Relaxed structures from a DFT study of the etch step *WOCl2 + *Cl → WOCl3(g) (the W is an adatom, and takes Cl from the terrace) on W(110) with 5.3 Cl per nm² on its terrace

They can include metastable forms and reference structures, such as a clean host or a free molecule. Learned potentials proposed many of the starting structures, and made any amorphous part.

A slab (Cl8OW65), relaxed in r2SCAN+rVV10 with the first 32 atoms held:
74
Lattice="10.9511 0 0 -3.6504 10.3248 0 0 0 22.5" pbc="T T F"
W 0.913 1.291 6
W 3.65 1.291 6
W 6.388 1.291 6
W 9.126 1.291 6
W 0 3.872 6
W 2.738 3.872 6
W 5.475 3.872 6
W 8.213 3.872 6
W -0.913 6.453 6
W 1.825 6.453 6
W 4.563 6.453 6
W 7.301 6.453 6
W -1.825 9.034 6
W 0.913 9.034 6
W 3.65 9.034 6
W 6.388 9.034 6
W 0 0 8.235
W 2.738 0 8.235
W 5.476 0 8.235
W 8.213 0 8.235
W -0.913 2.581 8.235
W 1.825 2.581 8.235
W 4.563 2.581 8.235
W 7.301 2.581 8.235
W -1.825 5.162 8.235
W 0.913 5.162 8.235
W 3.65 5.162 8.235
W 6.388 5.162 8.235
W -2.738 7.744 8.235
W 0 7.744 8.235
W 2.738 7.744 8.235
W 5.475 7.744 8.235
W 0.925 1.277 10.449
W 6.408 9.062 10.433
W 3.661 1.277 10.489
W 6.402 1.281 10.483
W 9.123 1.301 10.488
W -0.011 3.869 10.478
W 2.733 3.851 10.457
W 5.476 3.868 10.483
W 8.206 3.879 10.479
W 1.818 6.449 10.48
W -0.914 6.454 10.465
W 4.551 6.453 10.47
W 7.303 6.459 10.478
W -1.816 9.036 10.488
W 0.933 9.014 10.508
W 3.645 9.035 10.474
W 2.667 0.071 12.644
W -0.848 2.565 12.593
W 1.865 2.573 12.643
W 4.58 2.581 12.624
W 0.891 5.193 12.61
W 5.496 7.756 12.613
W 8.165 7.76 12.63
W 7.283 2.603 12.688
W 3.654 5.092 12.659
W 9.112 5.17 12.685
W 0.024 7.672 12.686
W -3.616 10.283 12.667
W 1.925 10.286 12.702
W 4.582 10.32 12.661
W 6.307 5.187 12.753
W 2.763 7.714 12.829
Cl 0.272 9.476 14.523
Cl 5.787 1.78 14.615
Cl 8.955 3.435 14.559
Cl 2.002 4.247 14.58
Cl -1.67 6.876 14.619
Cl 9.638 0.269 14.713
W 4.667 6.747 14.727
O 2.934 7.41 14.768
Cl 6.334 5.05 15.245
Cl 5.46 7.798 16.63

A slab (Cl8OW65), relaxed in r2SCAN+rVV10 with the first 32 atoms held:
74
Lattice="10.9511 0 0 -3.6504 10.3248 0 0 0 22.5" pbc="T T F"
W 0.913 1.291 6
W 3.65 1.291 6
W 6.388 1.291 6
W 9.126 1.291 6
W 0 3.872 6
W 2.738 3.872 6
W 5.475 3.872 6
W 8.213 3.872 6
W -0.913 6.453 6
W 1.825 6.453 6
W 4.563 6.453 6
W 7.301 6.453 6
W -1.825 9.034 6
W 0.913 9.034 6
W 3.65 9.034 6
W 6.388 9.034 6
W 0 0 8.235
W 2.738 0 8.235
W 5.476 0 8.235
W 8.213 0 8.235
W -0.913 2.581 8.235
W 1.825 2.581 8.235
W 4.563 2.581 8.235
W 7.301 2.581 8.235
W -1.825 5.162 8.235
W 0.913 5.162 8.235
W 3.65 5.162 8.235
W 6.388 5.162 8.235
W -2.738 7.744 8.235
W 0 7.744 8.235
W 2.738 7.744 8.235
W 5.475 7.744 8.235
W 2.733 3.858 10.445
W 6.396 9.049 10.396
W 0.899 1.296 10.469
W 3.645 1.285 10.479
W 6.391 1.286 10.458
W 9.12 1.309 10.499
W -0.006 3.869 10.491
W 5.48 3.863 10.473
W 8.204 3.874 10.511
W 4.563 6.446 10.472
W -0.914 6.461 10.472
W 1.825 6.452 10.478
W 7.307 6.458 10.485
W -1.813 9.029 10.486
W 0.924 9.021 10.505
W 3.651 9.031 10.491
W 2.733 0.02 12.598
W 4.616 2.556 12.598
W 0.908 5.189 12.601
W 5.51 7.796 12.625
W 8.164 7.792 12.627
W 4.595 10.295 12.624
W 7.295 10.294 12.608
W 5.492 0.015 12.688
W -0.871 2.609 12.695
W 1.837 2.631 12.707
W 7.238 2.581 12.714
W 3.589 5.134 12.659
W -1.808 5.166 12.688
W 0.037 7.682 12.716
W 6.328 5.16 12.789
W 2.778 7.639 12.783
Cl 7.073 0.69 14.638
Cl 0.464 1.473 14.566
Cl 3.424 3.328 14.591
Cl 8.745 3.5 14.594
Cl -1.661 6.915 14.608
Cl 0.242 9.597 14.599
O 6.059 5.241 14.743
W 4.87 6.668 14.722
Cl 2.681 7.602 15.284
Cl 5.662 7.871 16.532

A slab (Cl8OW65), relaxed in r2SCAN+rVV10 with the first 32 atoms held:
74
Lattice="10.9511 0 0 -3.6504 10.3248 0 0 0 22.5" pbc="T T F"
W 0.913 1.291 6
W 3.65 1.291 6
W 6.388 1.291 6
W 9.126 1.291 6
W 0 3.872 6
W 2.738 3.872 6
W 5.475 3.872 6
W 8.213 3.872 6
W -0.913 6.453 6
W 1.825 6.453 6
W 4.563 6.453 6
W 7.301 6.453 6
W -1.825 9.034 6
W 0.913 9.034 6
W 3.65 9.034 6
W 6.388 9.034 6
W 0 0 8.235
W 2.738 0 8.235
W 5.476 0 8.235
W 8.213 0 8.235
W -0.913 2.581 8.235
W 1.825 2.581 8.235
W 4.563 2.581 8.235
W 7.301 2.581 8.235
W -1.825 5.162 8.235
W 0.913 5.162 8.235
W 3.65 5.162 8.235
W 6.388 5.162 8.235
W -2.738 7.744 8.235
W 0 7.744 8.235
W 2.738 7.744 8.235
W 5.475 7.744 8.235
W 6.407 9.065 10.428
W 0.894 1.311 10.481
W 3.659 1.281 10.477
W 6.394 1.276 10.465
W 9.115 1.309 10.504
W -0.017 3.878 10.506
W 2.725 3.858 10.455
W 5.479 3.865 10.477
W 8.219 3.864 10.478
W 4.552 6.444 10.467
W -0.903 6.452 10.478
W 1.825 6.457 10.48
W 7.307 6.468 10.467
W -1.804 9.03 10.478
W 0.935 9.015 10.504
W 3.65 9.031 10.475
W 2.668 0.049 12.619
W 8.223 0.013 12.645
W 1.891 2.534 12.629
W 4.512 2.59 12.612
W 0.924 5.145 12.648
W 3.605 5.157 12.639
W 5.501 7.782 12.62
W 8.165 7.773 12.64
W -3.583 10.276 12.612
W 7.264 2.587 12.669
W 6.352 5.163 12.677
W 9.044 5.189 12.663
W 0.04 7.643 12.701
W 1.924 10.311 12.68
W 2.781 7.714 12.773
W 10.023 2.593 12.861
O 5.133 4.89 14.326
Cl 0.231 9.514 14.511
Cl 9.758 0.646 14.598
Cl 5.732 1.811 14.6
Cl 0.806 3.507 14.61
Cl 8.564 3.613 14.637
Cl -1.62 6.903 14.617
W 4.713 6.687 14.692
Cl 2.749 7.828 15.332
Cl 5.821 7.371 16.593

A slab (Cl5W64), relaxed in r2SCAN+rVV10 with the first 32 atoms held:
69
Lattice="10.9511 0 0 -3.6504 10.3248 0 0 0 22.5" pbc="T T F"
W 0.913 1.291 6
W 3.65 1.291 6
W 6.388 1.291 6
W 9.126 1.291 6
W 0 3.872 6
W 2.738 3.872 6
W 5.475 3.872 6
W 8.213 3.872 6
W -0.913 6.453 6
W 1.825 6.453 6
W 4.563 6.453 6
W 7.301 6.453 6
W -1.825 9.034 6
W 0.913 9.034 6
W 3.65 9.034 6
W 6.388 9.034 6
W 0 0 8.235
W 2.738 0 8.235
W 5.476 0 8.235
W 8.213 0 8.235
W -0.913 2.581 8.235
W 1.825 2.581 8.235
W 4.563 2.581 8.235
W 7.301 2.581 8.235
W -1.825 5.162 8.235
W 0.913 5.162 8.235
W 3.65 5.162 8.235
W 6.388 5.162 8.235
W -2.738 7.744 8.235
W 0 7.744 8.235
W 2.738 7.744 8.235
W 5.475 7.744 8.235
W 0.904 1.297 10.493
W 3.656 1.286 10.495
W 6.395 1.287 10.482
W 9.122 1.293 10.486
W -0.004 3.875 10.486
W 2.734 3.867 10.474
W 5.477 3.865 10.474
W 8.228 3.862 10.456
W -0.906 6.448 10.482
W 1.82 6.468 10.465
W 4.561 6.454 10.46
W 7.308 6.454 10.474
W -1.819 9.031 10.495
W 0.914 9.034 10.499
W 3.635 9.034 10.466
W 6.391 9.039 10.474
W 7.292 2.616 12.643
W 0.948 5.166 12.646
W 3.673 5.164 12.617
W 6.375 5.172 12.603
W 9.09 5.159 12.643
W 2.775 7.718 12.616
W 5.481 7.722 12.617
W 4.571 10.291 12.646
W 2.674 0.045 12.656
W 1.898 2.541 12.664
W 4.52 2.642 12.663
W 9.973 2.627 12.723
W 0.038 7.662 12.704
W 8.142 7.764 12.664
W -3.588 10.269 12.664
W 1.914 10.316 12.704
Cl 0.305 9.464 14.546
Cl 9.666 0.791 14.568
Cl 5.847 1.863 14.61
Cl 0.65 3.53 14.567
Cl -1.629 6.771 14.609

A slab (Cl8OW65), relaxed in r2SCAN+rVV10 with the first 32 atoms held:
74
Lattice="10.9511 0 0 -3.6504 10.3248 0 0 0 22.5" pbc="T T F"
W 0.913 1.291 6
W 3.65 1.291 6
W 6.388 1.291 6
W 9.126 1.291 6
W 0 3.872 6
W 2.738 3.872 6
W 5.475 3.872 6
W 8.213 3.872 6
W -0.913 6.453 6
W 1.825 6.453 6
W 4.563 6.453 6
W 7.301 6.453 6
W -1.825 9.034 6
W 0.913 9.034 6
W 3.65 9.034 6
W 6.388 9.034 6
W 0 0 8.235
W 2.738 0 8.235
W 5.476 0 8.235
W 8.213 0 8.235
W -0.913 2.581 8.235
W 1.825 2.581 8.235
W 4.563 2.581 8.235
W 7.301 2.581 8.235
W -1.825 5.162 8.235
W 0.913 5.162 8.235
W 3.65 5.162 8.235
W 6.388 5.162 8.235
W -2.738 7.744 8.235
W 0 7.744 8.235
W 2.738 7.744 8.235
W 5.475 7.744 8.235
W 2.721 3.849 10.445
W 6.404 9.058 10.445
W 0.899 1.3 10.482
W 3.657 1.271 10.485
W 6.39 1.285 10.472
W 9.108 1.304 10.461
W -0.018 3.884 10.461
W 5.461 3.868 10.477
W 8.203 3.879 10.463
W 4.569 6.449 10.486
W -0.906 6.453 10.472
W 1.838 6.456 10.489
W 7.299 6.468 10.477
W -1.805 9.034 10.485
W 0.942 9.013 10.516
W 3.652 9.021 10.489
W 2.671 0.047 12.641
W 8.214 0.021 12.605
W 1.868 2.527 12.604
W 4.524 2.578 12.63
W 7.275 2.603 12.625
W 0.892 5.154 12.605
W 9.097 5.179 12.625
W -2.749 7.782 12.629
W -3.586 10.302 12.604
W 9.956 2.64 12.714
W 3.608 5.096 12.677
W 0.064 7.664 12.709
W 5.523 7.806 12.677
W 1.921 10.291 12.709
W 6.394 5.159 12.772
W 2.826 7.68 12.808
Cl 9.659 0.865 14.516
Cl 0.58 3.51 14.516
Cl 0.273 9.486 14.532
Cl 5.869 1.852 14.604
Cl -1.616 6.756 14.604
O 6.318 5.212 14.788
W 4.812 6.279 14.751
Cl 3.449 4.415 15.228
Cl 6.11 8.184 15.238
Cl 2.843 7.665 15.365

A slab (Cl8OW65), relaxed in r2SCAN+rVV10 with the first 32 atoms held:
74
Lattice="10.9511 0 0 -3.6504 10.3248 0 0 0 22.5" pbc="T T F"
W 0.913 1.291 6
W 3.65 1.291 6
W 6.388 1.291 6
W 9.126 1.291 6
W 0 3.872 6
W 2.738 3.872 6
W 5.475 3.872 6
W 8.213 3.872 6
W -0.913 6.453 6
W 1.825 6.453 6
W 4.563 6.453 6
W 7.301 6.453 6
W -1.825 9.034 6
W 0.913 9.034 6
W 3.65 9.034 6
W 6.388 9.034 6
W 0 0 8.235
W 2.738 0 8.235
W 5.476 0 8.235
W 8.213 0 8.235
W -0.913 2.581 8.235
W 1.825 2.581 8.235
W 4.563 2.581 8.235
W 7.301 2.581 8.235
W -1.825 5.162 8.235
W 0.913 5.162 8.235
W 3.65 5.162 8.235
W 6.388 5.162 8.235
W -2.738 7.744 8.235
W 0 7.744 8.235
W 2.738 7.744 8.235
W 5.475 7.744 8.235
W 2.716 3.842 10.428
W 0.895 1.296 10.484
W 3.658 1.274 10.484
W 6.395 1.281 10.472
W 9.114 1.302 10.471
W -0.013 3.882 10.475
W 5.471 3.864 10.469
W 8.206 3.878 10.471
W -0.909 6.451 10.474
W 1.826 6.463 10.473
W 4.574 6.453 10.474
W 7.299 6.462 10.478
W -1.81 9.036 10.485
W 0.939 9.019 10.518
W 3.651 9.021 10.489
W 6.394 9.045 10.461
W 8.217 0.017 12.619
W 2.671 0.053 12.64
W 1.896 2.551 12.628
W 4.51 2.612 12.628
W 7.286 2.598 12.632
W 3.645 5.146 12.596
W 0.919 5.16 12.616
W 9.105 5.17 12.634
W 8.19 7.774 12.628
W -3.583 10.297 12.623
W 9.968 2.632 12.733
W 0.044 7.663 12.704
W 5.509 7.794 12.688
W 1.924 10.302 12.712
W 6.392 5.141 12.8
W 2.794 7.683 12.792
Cl 0.654 3.531 14.539
Cl 0.269 9.5 14.53
Cl 9.693 0.83 14.55
Cl 5.834 1.885 14.595
Cl -1.629 6.766 14.606
O 6.232 5.152 14.779
W 4.553 5.953 14.834
Cl 5.848 7.971 15.106
Cl 2.745 7.598 15.322
Cl 3.506 4.458 16.193

A slab (Cl8OW65), relaxed in r2SCAN+rVV10 with the first 32 atoms held:
74
Lattice="10.9511 0 0 -3.6504 10.3248 0 0 0 22.5" pbc="T T F"
W 0.913 1.291 6
W 3.65 1.291 6
W 6.388 1.291 6
W 9.126 1.291 6
W 0 3.872 6
W 2.738 3.872 6
W 5.475 3.872 6
W 8.213 3.872 6
W -0.913 6.453 6
W 1.825 6.453 6
W 4.563 6.453 6
W 7.301 6.453 6
W -1.825 9.034 6
W 0.913 9.034 6
W 3.65 9.034 6
W 6.388 9.034 6
W 0 0 8.235
W 2.738 0 8.235
W 5.476 0 8.235
W 8.213 0 8.235
W -0.913 2.581 8.235
W 1.825 2.581 8.235
W 4.563 2.581 8.235
W 7.301 2.581 8.235
W -1.825 5.162 8.235
W 0.913 5.162 8.235
W 3.65 5.162 8.235
W 6.388 5.162 8.235
W -2.738 7.744 8.235
W 0 7.744 8.235
W 2.738 7.744 8.235
W 5.475 7.744 8.235
W 2.716 3.841 10.43
W 0.895 1.298 10.474
W 3.659 1.27 10.475
W 6.39 1.287 10.48
W 9.103 1.301 10.499
W -0.018 3.882 10.459
W 5.467 3.864 10.466
W 8.203 3.88 10.466
W -0.908 6.45 10.469
W 1.834 6.463 10.476
W 4.571 6.456 10.478
W 7.297 6.47 10.477
W -1.799 9.031 10.474
W 0.93 9.014 10.5
W 3.655 9.03 10.524
W 6.385 9.059 10.456
W 2.686 0.059 12.637
W 1.846 2.534 12.582
W 4.547 2.608 12.649
W 7.235 2.63 12.636
W 3.611 5.12 12.6
W 0.894 5.165 12.601
W 9.114 5.17 12.627
W 8.19 7.798 12.614
W -3.573 10.288 12.586
W 8.2 0.031 12.715
W 9.988 2.658 12.725
W 0.057 7.666 12.72
W 5.507 7.812 12.719
W 1.844 10.317 12.683
W 6.418 5.151 12.757
W 2.792 7.636 12.79
Cl 9.908 0.866 14.542
Cl 0.645 3.578 14.541
Cl 0.271 9.499 14.549
Cl 6.831 1.023 14.619
Cl -1.636 6.789 14.588
W 4.729 6.172 14.719
O 6.317 5.227 14.762
Cl 3.82 3.826 14.902
Cl 5.88 8.164 15.251
Cl 2.704 7.364 15.413
